Relaxed structures: BaRuP

In BaRuP, a fraction x of the P atoms was replaced by As. Every composition used one cell of 12 atoms with 4 of these sites, and the atoms and the lattice relaxed.

BaRuP (P4/nmm), relaxed in PBEsol:
{"group": "P4/nmm", "origin": 2, "cell": {"a": 4.026, "c": 9.703}, "sites": [["Ba", "2c", 0.25, 0.25, 0.7125], ["P", "2c", 0.25, 0.25, 0.1196], ["Ru", "2a", 0.25, 0.75, 0]]}

BaRuP (P4/nmm), relaxed in r2SCAN+SOC:
{"group": "P4/nmm", "origin": 2, "cell": {"a": 4.057, "c": 10.001}, "sites": [["Ba", "2c", 0.25, 0.25, 0.2842], ["P", "2c", 0.25, 0.25, 0.8851], ["Ru", "2a", 0.25, 0.75, 0]]}

BaRuP (P4/nmm), relaxed in HSE06:
{"group": "P4/nmm", "origin": 2, "cell": {"a": 4.05, "c": 9.922}, "sites": [["Ba", "2c", 0.25, 0.25, 0.7174], ["P", "2c", 0.25, 0.25, 0.1132], ["Ru", "2a", 0.25, 0.75, 0]]}

BaRuP (P4/nmm), relaxed in HISS:
{"group": "P4/nmm", "origin": 2, "cell": {"a": 4.045, "c": 9.919}, "sites": [["Ba", "2c", 0.25, 0.25, 0.7184], ["P", "2c", 0.25, 0.25, 0.1111], ["Ru", "2a", 0.25, 0.75, 0]]}

Ba4Ru4AsP3 (I4mm), relaxed in PBEsol:
{"group": "I4mm", "cell": {"a": 5.742, "c": 19.355}, "sites": [["As", "2a", 0, 0, 0.1838], ["Ba", "2a", 0, 0, 0.3935], ["Ba", "2a", 0, 0, 0.8942], ["Ba", "4b", 0, 0.5, 0.1058], ["P", "2a", 0, 0, 0.6915], ["P", "4b", 0, 0.5, 0.3099], ["Ru", "8c", 0.2475, 0.2475, 0.7514]]}

Ba4Ru4AsP3 (I4mm), relaxed in r2SCAN+SOC:
{"group": "I4mm", "cell": {"a": 5.785, "c": 19.986}, "sites": [["As", "2a", 0, 0, 0.1866], ["Ba", "2a", 0, 0, 0.3916], ["Ba", "2a", 0, 0, 0.8925], ["Ba", "4b", 0, 0.5, 0.1075], ["P", "2a", 0, 0, 0.6938], ["P", "4b", 0, 0.5, 0.3074], ["Ru", "8c", 0.2472, 0.2472, 0.7514]]}

Ba4Ru4AsP3 (I4mm), relaxed in HSE06:
{"group": "I4mm", "cell": {"a": 5.776, "c": 19.829}, "sites": [["As", "2a", 0, 0, 0.1874], ["Ba", "2a", 0, 0, 0.3909], ["Ba", "2a", 0, 0, 0.8919], ["Ba", "4b", 0, 0.5, 0.1084], ["P", "2a", 0, 0, 0.6946], ["P", "4b", 0, 0.5, 0.3064], ["Ru", "8c", 0.2472, 0.2472, 0.7514]]}

Ba2Ru2AsP (Imma), relaxed in PBEsol:
{"group": "Imma", "cell": {"a": 5.789, "b": 5.798, "c": 19.283}, "sites": [["As", "4e", 0, 0.25, 0.8163], ["Ba", "4e", 0, 0.25, 0.1053], ["Ba", "4e", 0, 0.25, 0.6061], ["P", "4e", 0, 0.25, 0.3085], ["Ru", "8g", 0.25, 0.0056, 0.25]]}

Ba2Ru2AsP (Imma), relaxed in r2SCAN+SOC:
{"group": "Imma", "cell": {"a": 5.833, "b": 5.844, "c": 19.945}, "sites": [["As", "4e", 0, 0.25, 0.1866], ["Ba", "4e", 0, 0.25, 0.3918], ["Ba", "4e", 0, 0.25, 0.8928], ["P", "4e", 0, 0.25, 0.6939], ["Ru", "8g", 0.25, 0.0064, 0.75]]}

Ba2Ru2AsP (Imma), relaxed in HSE06:
{"group": "Imma", "cell": {"a": 5.824, "b": 5.835, "c": 19.79}, "sites": [["As", "4e", 0, 0.25, 0.3125], ["Ba", "4e", 0, 0.25, 0.109], ["Ba", "4e", 0, 0.25, 0.6079], ["P", "4e", 0, 0.25, 0.8052], ["Ru", "8g", 0.25, 0.0064, 0.75]]}

Ba2Ru2AsP (Imma), relaxed in HISS:
{"group": "Imma", "cell": {"a": 5.817, "b": 5.829, "c": 19.789}, "sites": [["As", "4e", 0, 0.25, 0.3114], ["Ba", "4e", 0, 0.25, 0.1096], ["Ba", "4e", 0, 0.25, 0.6085], ["P", "4e", 0, 0.25, 0.804], ["Ru", "8g", 0.25, 0.0064, 0.75]]}

Ba4Ru4As3P (I4mm), relaxed in PBEsol:
{"group": "I4mm", "cell": {"a": 5.842, "c": 19.217}, "sites": [["As", "2a", 0, 0, 0.3164], ["As", "4b", 0, 0.5, 0.1846], ["Ba", "2a", 0, 0, 0.106], ["Ba", "2a", 0, 0, 0.605], ["Ba", "4b", 0, 0.5, 0.3944], ["P", "2a", 0, 0, 0.8085], ["Ru", "8c", 0.2468, 0.2468, 0.7515]]}

Ba4Ru4As3P (I4mm), relaxed in r2SCAN+SOC:
{"group": "I4mm", "cell": {"a": 5.887, "c": 19.914}, "sites": [["As", "2a", 0, 0, 0.3134], ["As", "4b", 0, 0.5, 0.1875], ["Ba", "2a", 0, 0, 0.1082], ["Ba", "2a", 0, 0, 0.607], ["Ba", "4b", 0, 0.5, 0.3923], ["P", "2a", 0, 0, 0.806], ["Ru", "8c", 0.2463, 0.2463, 0.7515]]}

Ba4Ru4As3P (I4mm), relaxed in HSE06:
{"group": "I4mm", "cell": {"a": 5.879, "c": 19.757}, "sites": [["As", "2a", 0, 0, 0.3123], ["As", "4b", 0, 0.5, 0.1883], ["Ba", "2a", 0, 0, 0.1091], ["Ba", "2a", 0, 0, 0.6079], ["Ba", "4b", 0, 0.5, 0.3917], ["P", "2a", 0, 0, 0.8047], ["Ru", "8c", 0.2464, 0.2464, 0.7515]]}

BaRuAs (P4/nmm), relaxed in PBEsol:
{"group": "P4/nmm", "origin": 2, "cell": {"a": 4.167, "c": 9.56}, "sites": [["As", "2c", 0.25, 0.25, 0.8689], ["Ba", "2c", 0.25, 0.25, 0.2894], ["Ru", "2a", 0.25, 0.75, 0]]}

BaRuAs (P4/nmm), relaxed in r2SCAN+SOC:
{"group": "P4/nmm", "origin": 2, "cell": {"a": 4.199, "c": 9.93}, "sites": [["As", "2c", 0.25, 0.25, 0.125], ["Ba", "2c", 0.25, 0.25, 0.7153], ["Ru", "2a", 0.25, 0.75, 0]]}

BaRuAs (P4/nmm), relaxed in HSE06:
{"group": "P4/nmm", "origin": 2, "cell": {"a": 4.194, "c": 9.848}, "sites": [["As", "2c", 0.25, 0.25, 0.123], ["Ba", "2c", 0.25, 0.25, 0.7169], ["Ru", "2a", 0.25, 0.75, 0]]}

BaRuAs (P4/nmm), relaxed in HISS:
{"group": "P4/nmm", "origin": 2, "cell": {"a": 4.191, "c": 9.848}, "sites": [["As", "2c", 0.25, 0.25, 0.1206], ["Ba", "2c", 0.25, 0.25, 0.7185], ["Ru", "2a", 0.25, 0.75, 0]]}
